Relaxed structures from a DFT study of Ga on As's site near the interface of pseudomorphic Al0.25Ga0.75As on GaAs(001)

They can include metastable forms and reference structures, such as a clean host or a free molecule. Learned potentials proposed many of the starting structures, and made any amorphous part.

A periodic cell (Al12As95Ga85, charge -1, net moment 1 μB), relaxed in r2SCAN:
192
Lattice="11.3359 0 0 0 11.3359 0 0 0 34.0223" pbc="T T T"
As 1.415 1.416 0.713
As 7.083 1.416 0.704
As 4.253 4.254 0.705
As 9.922 4.254 0.708
As 1.415 7.084 0.704
As 7.082 7.083 0.71
As 4.253 9.923 0.708
As 9.921 9.922 0.705
Ga 2.834 0 2.125
Ga 8.502 0.001 2.121
Ga -0.001 2.835 2.125
Ga 5.668 2.835 2.121
Ga 2.834 5.669 2.121
Ga 8.502 5.668 2.123
Ga 0 8.502 2.121
Ga 5.667 8.503 2.123
As 4.252 1.418 3.539
As 9.918 1.417 3.539
As 1.417 4.253 3.539
As 7.084 4.252 3.539
As 4.251 7.085 3.539
As 9.92 7.085 3.539
As 1.416 9.919 3.539
As 7.084 9.921 3.539
Ga -0.001 0 4.954
Ga 5.668 0.001 4.954
Ga 2.834 2.835 4.954
Ga 8.501 2.834 4.954
Ga 0 5.669 4.954
Ga 5.667 5.668 4.954
Ga 2.833 8.502 4.954
Ga 8.502 8.502 4.953
As 1.417 1.417 6.369
As 7.084 1.417 6.368
As 4.251 4.251 6.369
As 9.918 4.251 6.368
As 1.416 7.085 6.368
As 7.084 7.085 6.369
As 4.25 9.919 6.368
As 9.918 9.919 6.369
Ga 2.833 0 7.786
Ga 8.5 0 7.785
Ga -0.001 2.834 7.786
Ga 5.668 2.834 7.785
Ga 2.833 5.669 7.785
Ga 8.501 5.668 7.786
Ga -0.001 8.501 7.785
Ga 5.667 8.502 7.786
As 4.251 1.417 9.198
As 9.916 1.417 9.198
As 1.416 4.252 9.198
As 7.084 4.25 9.199
As 4.249 7.085 9.199
As 9.919 7.085 9.199
As 1.416 9.917 9.198
As 7.084 9.919 9.199
Ga 5.667 0 10.619
Ga 2.834 2.835 10.615
Ga 8.5 2.833 10.619
Ga -0.001 5.668 10.619
Ga 5.666 5.667 10.616
Ga 2.832 8.501 10.619
Ga 8.501 8.502 10.617
Ga 11.333 11.334 10.614
As 1.415 1.416 12.02
As 7.084 1.417 12.032
As 9.919 4.25 12.029
As 4.25 4.251 12.029
As 1.416 7.085 12.032
As 7.083 7.084 12.025
As 4.249 9.92 12.029
As 9.918 9.918 12.029
Ga 2.828 0.003 13.445
Ga 0.002 2.829 13.445
Ga 8.499 5.668 13.447
Ga 5.667 8.5 13.447
Ga 5.665 2.834 13.453
Ga 2.833 5.666 13.453
Ga 11.334 8.503 13.453
Ga 8.502 11.334 13.453
As 4.24 1.419 14.857
As 9.925 1.415 14.858
As 1.418 4.241 14.857
As 7.085 4.253 14.859
As 4.252 7.086 14.859
As 9.914 7.083 14.859
As 1.414 9.925 14.859
As 7.082 9.915 14.859
Ga 0.001 0.001 16.292
Ga 2.831 2.832 16.295
Ga 8.508 2.834 16.277
Ga 5.667 5.668 16.283
Ga 11.333 5.658 16.271
Ga 2.833 8.509 16.277
Ga 8.499 8.5 16.285
Ga 5.657 11.333 16.271
As 1.415 1.415 17.708
As 7.078 1.416 17.662
As 9.921 4.249 17.694
As 4.255 4.256 17.696
As 1.415 7.079 17.662
As 7.082 7.083 17.699
As 4.248 9.922 17.694
As 9.914 9.915 17.694
Ga 2.84 0.003 19.137
Ga 8.48 0.005 19.096
Ga 0.002 2.841 19.137
Ga 5.679 2.824 19.104
Ga 2.824 5.679 19.104
Ga 8.504 5.663 19.121
Ga 0.004 8.481 19.097
Ga 5.662 8.505 19.121
As 4.263 1.445 20.521
As 9.89 1.403 20.505
As 7.089 4.246 20.534
As 1.444 4.263 20.521
As 4.245 7.09 20.534
As 9.916 7.083 20.535
As 1.402 9.892 20.505
As 7.083 9.917 20.535
Al 5.654 0.011 21.941
Al 0.01 5.655 21.941
Al 5.669 5.67 21.95
Al 11.323 11.324 21.927
Ga 2.796 2.796 22.004
Ga 8.514 2.826 21.959
Ga 2.825 8.516 21.959
Ga 8.492 8.493 21.968
Ga 1.385 1.386 23.293
As 7.079 1.414 23.372
As 9.96 4.221 23.384
As 4.267 4.268 23.35
As 1.413 7.08 23.372
As 7.075 7.076 23.371
As 9.907 9.908 23.352
As 4.22 9.961 23.384
Ga 8.514 0.001 24.782
Ga 2.773 0.075 24.845
Ga 0.074 2.774 24.845
Ga 5.658 2.846 24.78
Ga 2.845 5.659 24.78
Ga 8.516 5.655 24.791
Ga 0 8.516 24.782
Ga 5.654 8.517 24.791
As 4.274 1.43 26.244
As 9.904 1.418 26.24
As 7.09 4.247 26.215
As 1.429 4.274 26.244
As 4.246 7.091 26.215
As 9.925 7.087 26.211
As 1.417 9.905 26.24
As 7.086 9.926 26.211
Al 5.681 0.006 27.64
Ga 2.848 2.849 27.644
Ga 8.49 2.829 27.649
Al 0.005 5.682 27.64
Al 5.671 5.672 27.62
Ga 2.828 8.491 27.649
Ga 8.502 8.503 27.627
Al 11.326 11.327 27.633
As 1.415 1.416 29.048
As 7.081 1.413 29.08
As 4.264 4.265 29.065
As 9.922 4.256 29.053
As 1.412 7.082 29.08
As 7.083 7.084 29.05
As 4.255 9.923 29.053
As 9.917 9.918 29.064
Ga 2.833 0.004 30.465
Ga 0.003 2.834 30.465
Ga 5.666 2.838 30.481
Ga 2.837 5.667 30.481
Ga 8.503 5.67 30.468
Ga 5.669 8.504 30.468
Ga 11.333 8.507 30.481
Ga 8.506 11.334 30.481
As 4.246 1.419 31.898
As 9.924 1.42 31.898
As 1.418 4.247 31.898
As 7.089 4.255 31.898
As 4.254 7.09 31.898
As 9.916 7.085 31.899
As 1.419 9.925 31.898
As 7.084 9.917 31.899
Al 0.003 0.004 33.309
Al 5.666 0.001 33.305
Ga 2.831 2.832 33.315
Ga 8.505 2.836 33.31
Al 0 5.667 33.305
Al 5.67 5.671 33.307
Ga 2.835 8.506 33.31
Ga 8.5 8.501 33.314

A periodic cell (Al12As95Ga85, charge +4), relaxed in r2SCAN:
192
Lattice="11.3359 0 0 0 11.3359 0 0 0 34.0223" pbc="T T T"
As 1.404 1.403 0.69
As 7.076 1.408 0.694
As 4.245 4.245 0.692
As 9.912 4.243 0.693
As 1.409 7.075 0.694
As 7.075 7.074 0.692
As 4.244 9.911 0.693
As 9.912 9.911 0.693
Ga 5.663 2.83 2.117
Ga 11.33 2.826 2.115
Ga 2.83 5.662 2.117
Ga 8.497 5.662 2.116
Ga 5.663 8.496 2.116
Ga 11.332 8.496 2.117
Ga 2.827 11.329 2.115
Ga 8.497 11.331 2.117
As 4.247 1.412 3.523
As 9.916 1.411 3.526
As 1.413 4.246 3.523
As 7.081 4.247 3.525
As 4.248 7.08 3.525
As 9.916 7.08 3.525
As 1.412 9.915 3.526
As 7.08 9.915 3.525
Ga 0 -0.001 4.952
Ga 2.833 2.833 4.95
Ga 8.502 2.833 4.951
Ga 0 5.666 4.951
Ga 5.668 5.667 4.952
Ga 2.834 8.501 4.951
Ga 8.502 8.501 4.951
Ga 5.667 11.335 4.951
As 1.418 1.417 6.357
As 7.086 1.417 6.356
As 4.252 4.251 6.356
As 9.92 4.251 6.357
As 1.418 7.085 6.356
As 7.086 7.085 6.357
As 4.251 9.919 6.357
As 9.92 9.919 6.357
Ga 2.838 0.004 7.789
Ga 8.506 0.003 7.789
Ga 0.005 2.837 7.789
Ga 5.673 2.838 7.788
Ga 2.839 5.672 7.788
Ga 8.507 5.671 7.789
Ga 0.004 8.505 7.788
Ga 5.672 8.506 7.789
As 4.257 1.422 9.191
As 9.925 1.422 9.193
As 1.423 4.257 9.191
As 7.09 4.256 9.192
As 4.257 7.089 9.192
As 9.924 7.09 9.192
As 1.422 9.924 9.193
As 7.091 9.924 9.192
Ga 0.009 0.008 10.627
Ga 5.676 0.009 10.624
Ga 2.844 2.843 10.623
Ga 8.51 2.841 10.625
Ga 0.009 5.676 10.624
Ga 5.677 5.676 10.626
Ga 2.842 8.51 10.625
Ga 8.511 8.51 10.624
As 1.43 1.43 12.028
As 7.095 1.425 12.028
As 4.261 4.261 12.03
As 9.929 4.261 12.027
As 1.426 7.094 12.028
As 7.095 7.094 12.029
As 4.262 9.929 12.027
As 9.928 9.927 12.029
Ga 2.848 0.013 13.456
Ga 8.514 0.011 13.458
Ga 0.014 2.847 13.456
Ga 5.682 2.844 13.459
Ga 2.845 5.681 13.459
Ga 8.515 5.679 13.457
Ga 0.012 8.513 13.458
Ga 5.68 8.514 13.457
As 4.267 1.43 14.866
As 9.936 1.428 14.858
As 1.431 4.267 14.866
As 7.103 4.261 14.864
As 4.262 7.103 14.864
As 9.931 7.096 14.866
As 1.429 9.935 14.858
As 7.097 9.931 14.866
Ga 0.015 0.014 16.284
Ga 5.684 0.012 16.291
Ga 2.849 2.849 16.287
Ga 8.529 2.846 16.284
Ga 0.013 5.684 16.291
Ga 5.683 5.682 16.277
Ga 2.847 8.528 16.284
Ga 8.511 8.511 16.288
As 1.43 1.429 17.693
As 7.116 1.431 17.695
As 4.271 4.27 17.686
As 9.946 4.257 17.704
As 1.431 7.115 17.696
As 7.096 7.095 17.697
As 4.258 9.945 17.704
As 9.936 9.935 17.698
Ga 2.849 0.041 19.127
Ga 0.041 2.848 19.127
Ga 5.695 2.855 19.093
Ga 2.855 5.693 19.094
Ga 8.52 5.674 19.103
Ga -0.001 8.516 19.12
Ga 5.674 8.519 19.103
Ga 8.515 11.334 19.119
As 4.276 1.463 20.52
As 1.464 4.272 20.521
As 7.105 4.262 20.519
As 4.262 7.104 20.519
As 9.927 7.091 20.533
As 7.092 9.925 20.533
As 9.953 1.432 20.555
As 1.432 9.954 20.557
Al 5.672 0.029 21.924
Ga 8.485 2.822 21.94
Al 0.03 5.67 21.924
Al 5.698 5.697 21.918
Ga 2.822 8.485 21.941
Ga 8.481 8.48 21.94
Ga 2.91 2.906 21.994
Al 11.224 11.227 21.998
Ga 1.474 1.471 23.25
As 9.923 4.245 23.333
As 4.246 9.923 23.332
As 7.079 1.413 23.366
As 4.323 4.322 23.363
As 1.413 7.078 23.366
As 7.083 7.083 23.361
As 9.857 9.856 23.409
Ga 5.675 2.846 24.764
Ga 2.846 5.673 24.763
Ga 8.483 5.665 24.82
Ga 5.665 8.483 24.82
Ga 11.317 8.457 24.787
Ga 8.457 11.316 24.788
Ga 11.178 2.889 24.918
Ga 2.894 11.179 24.919
As 4.223 1.444 26.18
As 9.869 1.367 26.238
As 1.444 4.221 26.179
As 7.078 4.234 26.215
As 4.234 7.078 26.214
As 9.907 7.065 26.219
As 1.368 9.871 26.236
As 7.065 9.906 26.219
Al 11.314 5.641 27.624
Al 5.657 5.657 27.63
Al 5.642 11.313 27.625
Ga 2.817 2.817 27.664
Ga 8.466 2.836 27.67
Ga 2.836 8.466 27.669
Ga 8.487 8.486 27.65
Al 11.323 11.323 27.66
As 7.049 1.397 29.047
As 4.246 4.245 29.047
As 1.397 7.049 29.046
As 7.069 7.068 29.047
As 1.402 1.401 29.058
As 9.917 4.234 29.051
As 4.235 9.916 29.051
As 9.904 9.904 29.054
Ga 5.649 2.824 30.478
Ga 11.326 2.82 30.483
Ga 2.825 5.649 30.478
Ga 8.49 5.658 30.473
Ga 5.658 8.49 30.473
Ga 11.318 8.481 30.473
Ga 2.82 11.325 30.483
Ga 8.482 11.317 30.474
As 4.237 1.406 31.889
As 9.9 1.406 31.881
As 1.407 4.236 31.889
As 7.077 4.237 31.881
As 4.238 7.076 31.881
As 9.906 7.071 31.886
As 1.407 9.899 31.88
As 7.072 9.906 31.886
Ga 2.825 2.824 33.312
Ga 8.492 2.825 33.308
Al 5.66 5.659 33.297
Al 11.329 5.657 33.303
Ga 2.825 8.491 33.308
Ga 8.493 8.492 33.31
Al 5.658 11.328 33.303
Al 11.322 11.321 33.295

A periodic cell (Al12As95Ga85, charge +2), relaxed in HSE06:
192
Lattice="11.3359 0 0 0 11.3359 0 0 0 34.0223" pbc="T T T"
As 1.409 1.41 0.703
As 7.078 1.411 0.706
As 4.254 4.255 0.705
As 9.921 4.253 0.704
As 1.41 7.079 0.706
As 7.078 7.078 0.705
As 4.253 9.921 0.704
As 9.92 9.921 0.705
Ga 2.832 -0.001 2.129
Ga 8.501 -0.001 2.131
Ga 5.667 2.834 2.131
Ga 11.334 2.833 2.129
Ga 2.833 5.667 2.131
Ga 8.501 5.667 2.13
Ga 5.666 8.501 2.13
Ga 11.334 8.501 2.131
As 4.25 1.416 3.537
As 9.918 1.416 3.538
As 1.416 4.25 3.537
As 7.084 4.251 3.538
As 4.25 7.085 3.538
As 9.918 7.084 3.538
As 1.416 9.919 3.538
As 7.083 9.919 3.538
Ga 0 0.001 4.956
Ga 5.668 0.001 4.955
Ga 2.834 2.835 4.956
Ga 8.502 2.835 4.956
Ga 0 5.668 4.955
Ga 5.668 5.669 4.956
Ga 2.834 8.503 4.956
Ga 8.502 8.502 4.956
As 1.417 1.418 6.368
As 7.085 1.418 6.367
As 4.252 4.252 6.367
As 9.92 4.252 6.368
As 1.417 7.086 6.367
As 7.085 7.086 6.367
As 4.251 9.921 6.368
As 9.919 9.92 6.367
Ga 2.836 0.003 7.782
Ga 8.503 0.002 7.781
Ga 0.002 2.836 7.782
Ga 5.67 2.837 7.781
Ga 2.836 5.671 7.781
Ga 8.504 5.67 7.782
Ga 0.002 8.504 7.781
Ga 5.67 8.505 7.781
As 4.253 1.421 9.197
As 9.921 1.419 9.197
As 1.42 4.254 9.197
As 7.087 4.254 9.197
As 4.253 7.088 9.197
As 9.921 7.088 9.197
As 1.419 9.922 9.197
As 7.087 9.922 9.197
Ga 0.002 0.003 10.608
Ga 5.671 0.005 10.606
Ga 2.838 2.839 10.607
Ga 8.505 2.837 10.607
Ga 0.004 5.672 10.606
Ga 5.671 5.672 10.607
Ga 2.837 8.506 10.607
Ga 8.505 8.506 10.607
As 1.422 1.423 12.025
As 7.088 1.421 12.027
As 4.256 4.256 12.029
As 9.923 4.255 12.025
As 1.42 7.089 12.027
As 7.088 7.089 12.027
As 4.255 9.924 12.025
As 9.921 9.922 12.028
Ga 2.838 0.006 13.431
Ga 8.505 0.004 13.435
Ga 0.005 2.839 13.431
Ga 5.674 2.839 13.435
Ga 2.838 5.675 13.435
Ga 8.507 5.672 13.432
Ga 0.004 8.506 13.435
Ga 5.671 8.508 13.432
As 4.256 1.423 14.857
As 9.925 1.421 14.854
As 1.423 4.257 14.857
As 7.095 4.256 14.859
As 4.255 7.096 14.859
As 9.922 7.087 14.859
As 1.421 9.926 14.854
As 7.087 9.923 14.859
Ga 0.004 0.005 16.259
Ga 5.669 0.005 16.262
Ga 2.841 2.842 16.261
Ga 8.516 2.839 16.261
Ga 0.004 5.67 16.262
Ga 5.676 5.677 16.255
Ga 2.838 8.517 16.261
Ga 8.502 8.502 16.261
As 1.421 1.422 17.684
As 7.095 1.422 17.684
As 9.937 4.247 17.698
As 4.261 4.262 17.68
As 1.421 7.096 17.684
As 7.088 7.088 17.691
As 4.246 9.937 17.698
As 9.923 9.924 17.686
Ga 2.833 0.029 19.105
Ga 0.029 2.833 19.105
Ga 5.683 2.849 19.078
Ga 2.849 5.684 19.078
Ga 8.513 5.667 19.083
Ga 5.666 8.514 19.083
Ga 11.327 8.5 19.087
Ga 8.499 11.328 19.087
As 9.935 1.41 20.536
As 4.258 1.452 20.526
As 1.451 4.259 20.526
As 7.096 4.256 20.517
As 4.255 7.097 20.517
As 9.921 7.082 20.525
As 1.41 9.935 20.536
As 7.081 9.921 20.525
Al 5.678 0.031 21.91
Ga 8.48 2.806 21.918
Al 0.031 5.679 21.91
Al 5.698 5.698 21.906
Ga 2.805 8.481 21.918
Ga 8.468 8.468 21.92
Ga 2.958 2.959 21.995
Al 11.172 11.173 21.963
Ga 1.426 1.427 23.071
As 9.915 4.254 23.313
As 4.253 9.915 23.313
As 7.077 1.412 23.364
As 4.342 4.342 23.391
As 1.411 7.078 23.364
As 7.078 7.078 23.36
As 9.828 9.829 23.413
Ga 5.699 2.854 24.773
Ga 2.853 5.7 24.773
Ga 8.486 5.676 24.816
Ga 5.676 8.487 24.815
Ga 11.315 8.455 24.782
Ga 8.454 11.315 24.782
Ga 11.108 3.029 25.013
Ga 3.029 11.108 25.014
As 9.884 1.364 26.232
As 4.253 1.466 26.212
As 7.091 4.245 26.227
As 1.465 4.254 26.212
As 4.244 7.092 26.227
As 9.914 7.069 26.23
As 1.363 9.885 26.232
As 7.069 9.915 26.23
Al 5.667 5.668 27.641
Al 0.002 0.003 27.675
Ga 2.821 2.821 27.696
Ga 8.481 2.844 27.684
Al 11.326 5.663 27.65
Ga 2.843 8.482 27.684
Ga 8.493 8.494 27.66
Al 5.663 11.327 27.65
As 1.406 1.407 29.08
As 7.068 1.406 29.064
As 9.929 4.247 29.063
As 4.257 4.257 29.056
As 1.405 7.069 29.064
As 7.075 7.076 29.057
As 4.246 9.929 29.063
As 9.915 9.916 29.057
Ga 5.661 2.836 30.497
Ga 11.33 2.832 30.507
Ga 2.835 5.661 30.497
Ga 8.497 5.667 30.491
Ga 5.667 8.498 30.491
Ga 11.326 8.498 30.494
Ga 2.832 11.33 30.507
Ga 8.497 11.327 30.494
As 4.247 1.416 31.902
As 9.91 1.413 31.9
As 1.416 4.248 31.902
As 7.084 4.248 31.896
As 4.248 7.085 31.896
As 9.914 7.081 31.898
As 1.412 9.911 31.9
As 7.08 9.914 31.898
Ga 2.833 2.833 33.334
Ga 8.497 2.832 33.332
Al 5.666 5.667 33.315
Al 11.334 5.667 33.319
Ga 2.831 8.498 33.332
Ga 8.498 8.499 33.331
Al 5.666 11.334 33.319
Al 11.33 11.331 33.316

A periodic cell (Al12As95Ga85, charge +1, net moment 1 μB), relaxed in HSE06:
192
Lattice="11.3359 0 0 0 11.3359 0 0 0 34.0223" pbc="T T T"
As 1.404 1.405 0.708
As 7.074 1.408 0.705
As 4.249 4.249 0.704
As 9.916 4.248 0.707
As 1.407 7.075 0.705
As 7.074 7.074 0.708
As 4.247 9.917 0.707
As 9.916 9.916 0.705
Ga 5.664 2.831 2.127
Ga 11.331 2.829 2.129
Ga 2.83 5.665 2.127
Ga 8.498 5.664 2.128
Ga 5.663 8.499 2.128
Ga 11.332 8.498 2.126
Ga 2.829 11.332 2.129
Ga 8.498 11.333 2.126
As 4.248 1.415 3.537
As 9.915 1.413 3.539
As 1.414 4.248 3.537
As 7.081 4.248 3.538
As 4.248 7.082 3.538
As 9.916 7.082 3.538
As 1.413 9.916 3.539
As 7.082 9.917 3.538
Ga -0.001 0 4.955
Ga 5.667 0 4.954
Ga 2.833 2.834 4.954
Ga 8.501 2.834 4.954
Ga 0 5.668 4.954
Ga 5.667 5.668 4.954
Ga 2.833 8.502 4.954
Ga 8.501 8.502 4.954
As 1.417 1.418 6.367
As 7.085 1.418 6.367
As 4.252 4.252 6.367
As 9.919 4.252 6.367
As 1.417 7.086 6.367
As 7.085 7.086 6.367
As 4.251 9.92 6.367
As 9.919 9.919 6.367
Ga 2.837 0.004 7.782
Ga 8.505 0.004 7.782
Ga 0.003 2.838 7.782
Ga 5.672 2.838 7.781
Ga 2.837 5.672 7.781
Ga 8.505 5.671 7.782
Ga 0.003 8.505 7.782
Ga 5.671 8.506 7.782
As 4.256 1.422 9.195
As 9.922 1.421 9.197
As 1.421 4.256 9.195
As 7.089 4.255 9.197
As 4.254 7.09 9.197
As 9.923 7.089 9.196
As 1.421 9.923 9.197
As 7.088 9.924 9.196
Ga 0.006 0.007 10.609
Ga 5.674 0.008 10.609
Ga 2.842 2.843 10.607
Ga 8.508 2.84 10.61
Ga 0.007 5.675 10.609
Ga 5.674 5.675 10.609
Ga 2.84 8.509 10.61
Ga 8.508 8.509 10.607
As 1.427 1.427 12.021
As 7.092 1.424 12.027
As 4.259 4.259 12.027
As 9.928 4.258 12.025
As 1.424 7.093 12.027
As 7.092 7.093 12.024
As 4.258 9.928 12.025
As 9.925 9.926 12.026
Ga 2.843 0.015 13.434
Ga 8.511 0.009 13.438
Ga 0.014 2.844 13.434
Ga 5.678 2.845 13.438
Ga 2.844 5.679 13.438
Ga 8.512 5.678 13.434
Ga 0.008 8.512 13.438
Ga 5.678 8.513 13.434
As 4.261 1.429 14.857
As 9.936 1.425 14.851
As 1.429 4.261 14.857
As 7.1 4.262 14.854
As 4.262 7.1 14.854
As 9.926 7.095 14.857
As 1.424 9.937 14.851
As 7.094 9.927 14.857
Ga 0.011 0.011 16.27
Ga 5.679 0.011 16.265
Ga 2.848 2.849 16.271
Ga 8.528 2.847 16.256
Ga 0.011 5.68 16.265
Ga 5.683 5.684 16.259
Ga 2.846 8.528 16.257
Ga 8.509 8.509 16.27
As 1.428 1.428 17.688
As 7.113 1.429 17.669
As 4.272 4.273 17.68
As 9.936 4.261 17.69
As 1.428 7.113 17.67
As 7.094 7.095 17.694
As 4.26 9.937 17.69
As 9.927 9.928 17.692
Ga 2.855 0.032 19.104
Ga 8.502 0.003 19.097
Ga 0.031 2.855 19.105
Ga 5.707 2.854 19.07
Ga 2.852 5.707 19.071
Ga 8.518 5.675 19.099
Ga 0.002 8.503 19.098
Ga 5.675 8.519 19.099
As 9.93 1.431 20.523
As 4.294 1.458 20.488
As 1.458 4.294 20.49
As 7.104 4.263 20.526
As 4.262 7.105 20.526
As 9.929 7.085 20.538
As 1.43 9.931 20.523
As 7.084 9.929 20.538
Al 5.659 0.033 21.925
Ga 8.495 2.82 21.94
Ga 2.883 2.881 21.915
Al 0.033 5.66 21.925
Al 5.687 5.688 21.928
Ga 2.819 8.496 21.94
Ga 8.49 8.49 21.941
Al 11.247 11.248 21.923
Ga 1.468 1.471 23.226
As 4.292 4.292 23.345
As 7.076 1.413 23.367
As 9.97 4.2 23.351
As 1.413 7.077 23.367
As 7.083 7.085 23.366
As 9.885 9.886 23.388
As 4.198 9.972 23.351
Ga 5.662 2.846 24.763
Ga 8.505 5.647 24.812
Ga 2.846 5.662 24.763
Ga 5.645 8.507 24.811
Ga 11.32 8.472 24.784
Ga 8.47 11.32 24.784
Ga 11.254 2.826 24.966
Ga 2.822 11.258 24.965
As 4.245 1.445 26.222
As 1.445 4.246 26.222
As 7.077 4.234 26.215
As 4.233 7.077 26.215
As 9.913 7.068 26.221
As 7.067 9.914 26.221
As 9.86 1.362 26.272
As 1.362 9.86 26.272
Al 5.662 5.663 27.631
Al 11.322 5.655 27.644
Ga 8.486 8.487 27.649
Al 5.654 11.323 27.644
Ga 2.83 2.831 27.682
Ga 8.461 2.834 27.683
Ga 2.833 8.462 27.683
Al 11.313 11.314 27.684
As 1.403 1.403 29.066
As 7.053 1.398 29.073
As 9.915 4.242 29.059
As 4.256 4.257 29.064
As 1.397 7.054 29.073
As 7.069 7.07 29.054
As 4.241 9.915 29.059
As 9.898 9.899 29.075
Ga 5.652 2.829 30.498
Ga 11.326 2.824 30.492
Ga 2.829 5.653 30.498
Ga 8.492 5.661 30.485
Ga 5.66 8.492 30.485
Ga 11.321 8.486 30.496
Ga 2.823 11.326 30.492
Ga 8.485 11.321 30.496
As 4.237 1.409 31.904
As 9.907 1.408 31.899
As 1.408 4.238 31.904
As 7.079 4.244 31.899
As 4.243 7.079 31.899
As 9.906 7.071 31.904
As 1.407 9.907 31.899
As 7.071 9.907 31.904
Ga 2.824 2.825 33.331
Ga 8.495 2.828 33.325
Al 5.662 5.663 33.314
Al 11.329 5.659 33.317
Ga 2.827 8.496 33.325
Ga 8.493 8.494 33.328
Al 5.658 11.33 33.317
Al 11.327 11.328 33.313

A periodic cell (Al12As95Ga85, net moment 2 μB), relaxed in HSE06:
192
Lattice="11.3359 0 0 0 11.3359 0 0 0 34.0223" pbc="T T T"
As 1.404 1.405 0.702
As 7.075 1.408 0.698
As 4.248 4.249 0.698
As 9.916 4.248 0.699
As 1.407 7.076 0.698
As 7.074 7.075 0.701
As 4.247 9.916 0.699
As 9.916 9.917 0.699
Ga 5.664 2.831 2.117
Ga 11.331 2.83 2.119
Ga 2.83 5.665 2.117
Ga 8.498 5.664 2.118
Ga 5.663 8.499 2.118
Ga 11.332 8.498 2.117
Ga 2.829 11.331 2.119
Ga 8.498 11.333 2.117
As 4.248 1.414 3.533
As 9.915 1.414 3.535
As 1.414 4.249 3.533
As 7.082 4.248 3.534
As 4.248 7.082 3.534
As 9.916 7.082 3.533
As 1.413 9.916 3.535
As 7.082 9.917 3.533
Ga 5.667 0 4.95
Ga 2.833 2.834 4.95
Ga -0.001 5.668 4.95
Ga 8.501 8.502 4.95
Ga -0.001 0 4.95
Ga 8.501 2.834 4.95
Ga 5.667 5.668 4.95
Ga 2.833 8.502 4.95
As 1.417 1.418 6.366
As 7.085 1.418 6.366
As 4.251 4.252 6.366
As 9.919 4.252 6.366
As 1.417 7.086 6.366
As 7.085 7.086 6.366
As 4.251 9.92 6.366
As 9.919 9.92 6.366
Ga 2.837 0.003 7.783
Ga 8.505 0.003 7.782
Ga 0.003 2.837 7.783
Ga 5.671 2.838 7.782
Ga 2.837 5.672 7.782
Ga 8.505 5.671 7.783
Ga 0.003 8.505 7.782
Ga 5.67 8.505 7.783
As 4.255 1.422 9.197
As 9.922 1.421 9.199
As 1.421 4.256 9.197
As 7.088 4.255 9.199
As 4.254 7.089 9.199
As 9.923 7.089 9.198
As 1.42 9.923 9.199
As 7.088 9.923 9.198
Ga 0.006 0.006 10.615
Ga 5.674 0.007 10.615
Ga 2.842 2.842 10.613
Ga 8.508 2.84 10.616
Ga 0.006 5.675 10.615
Ga 5.673 5.674 10.615
Ga 2.84 8.508 10.616
Ga 8.508 8.509 10.614
As 1.426 1.427 12.027
As 7.091 1.424 12.032
As 4.258 4.259 12.032
As 9.927 4.259 12.031
As 1.423 7.092 12.032
As 7.092 7.092 12.029
As 4.258 9.927 12.031
As 9.925 9.926 12.031
Ga 2.843 0.014 13.445
Ga 8.511 0.009 13.449
Ga 0.013 2.844 13.445
Ga 5.677 2.844 13.449
Ga 2.843 5.678 13.449
Ga 8.511 5.678 13.446
Ga 0.008 8.512 13.449
Ga 5.678 8.512 13.446
As 4.26 1.428 14.866
As 9.936 1.426 14.859
As 1.427 4.261 14.866
As 7.098 4.261 14.862
As 4.261 7.099 14.862
As 9.926 7.095 14.865
As 1.425 9.936 14.859
As 7.094 9.927 14.865
Ga 0.013 0.014 16.284
Ga 5.679 0.011 16.281
Ga 2.845 2.846 16.285
Ga 8.525 2.847 16.273
Ga 0.01 5.68 16.281
Ga 5.68 5.681 16.275
Ga 2.846 8.526 16.273
Ga 8.511 8.512 16.285
As 1.427 1.428 17.704
As 7.112 1.428 17.682
As 4.267 4.268 17.691
As 9.936 4.26 17.701
As 1.427 7.113 17.682
As 7.094 7.094 17.7
As 4.259 9.937 17.701
As 9.931 9.932 17.702
Ga 2.856 0.029 19.128
Ga 8.512 0.011 19.117
Ga 5.696 2.844 19.091
Ga 0.028 2.856 19.128
Ga 2.844 5.697 19.091
Ga 8.516 5.677 19.114
Ga 0.01 8.513 19.117
Ga 5.676 8.517 19.114
As 9.935 1.431 20.546
As 4.286 1.456 20.515
As 1.455 4.287 20.514
As 7.097 4.261 20.528
As 4.26 7.097 20.528
As 9.929 7.094 20.54
As 1.431 9.935 20.546
As 7.093 9.93 20.54
Al 5.663 0.019 21.936
Al 0.018 5.664 21.936
Al 5.685 5.685 21.939
Ga 8.495 2.835 21.956
Ga 2.853 2.855 21.958
Ga 2.834 8.496 21.956
Ga 8.495 8.496 21.956
Al 11.279 11.28 21.965
Ga 1.472 1.472 23.339
As 7.076 1.413 23.372
As 4.288 4.289 23.35
As 9.924 4.252 23.362
As 1.413 7.077 23.372
As 7.084 7.084 23.368
As 4.251 9.924 23.362
As 9.894 9.895 23.396
Ga 5.653 2.84 24.775
Ga 11.265 2.809 24.844
Ga 2.839 5.653 24.775
Ga 8.492 5.66 24.802
Ga 5.659 8.492 24.802
Ga 11.329 8.48 24.798
Ga 2.808 11.266 24.844
Ga 8.479 11.329 24.798
As 4.235 1.415 26.203
As 1.415 4.236 26.204
As 7.074 4.238 26.216
As 4.237 7.074 26.216
As 9.91 7.07 26.221
As 7.069 9.911 26.221
As 9.874 1.394 26.254
As 1.393 9.874 26.254
Ga 2.824 2.825 27.637
Al 5.658 5.659 27.625
Al 11.328 5.65 27.628
Ga 8.491 8.492 27.64
Al 5.65 11.328 27.628
Al 11.321 11.321 27.644
Ga 8.467 2.827 27.663
Ga 2.826 8.468 27.663
As 4.246 4.246 29.049
As 7.07 7.071 29.049
As 1.403 1.404 29.05
As 7.054 1.399 29.065
As 9.913 4.243 29.051
As 1.398 7.054 29.065
As 4.242 9.914 29.051
As 9.908 9.909 29.059
Ga 5.649 2.827 30.479
Ga 11.327 2.823 30.472
Ga 2.826 5.65 30.479
Ga 8.493 5.66 30.47
Ga 5.66 8.494 30.47
Ga 11.324 8.489 30.476
Ga 2.823 11.328 30.472
Ga 8.488 11.325 30.476
As 4.237 1.408 31.896
As 9.909 1.408 31.89
As 1.407 4.237 31.896
As 7.076 4.244 31.89
As 4.243 7.076 31.89
As 9.908 7.074 31.895
As 1.408 9.91 31.89
As 7.074 9.909 31.895
Ga 2.824 2.825 33.316
Ga 8.495 2.828 33.309
Al 5.662 5.662 33.302
Al 11.329 5.66 33.304
Ga 2.828 8.495 33.309
Ga 8.494 8.495 33.313
Al 5.659 11.33 33.304
Al 11.328 11.329 33.301
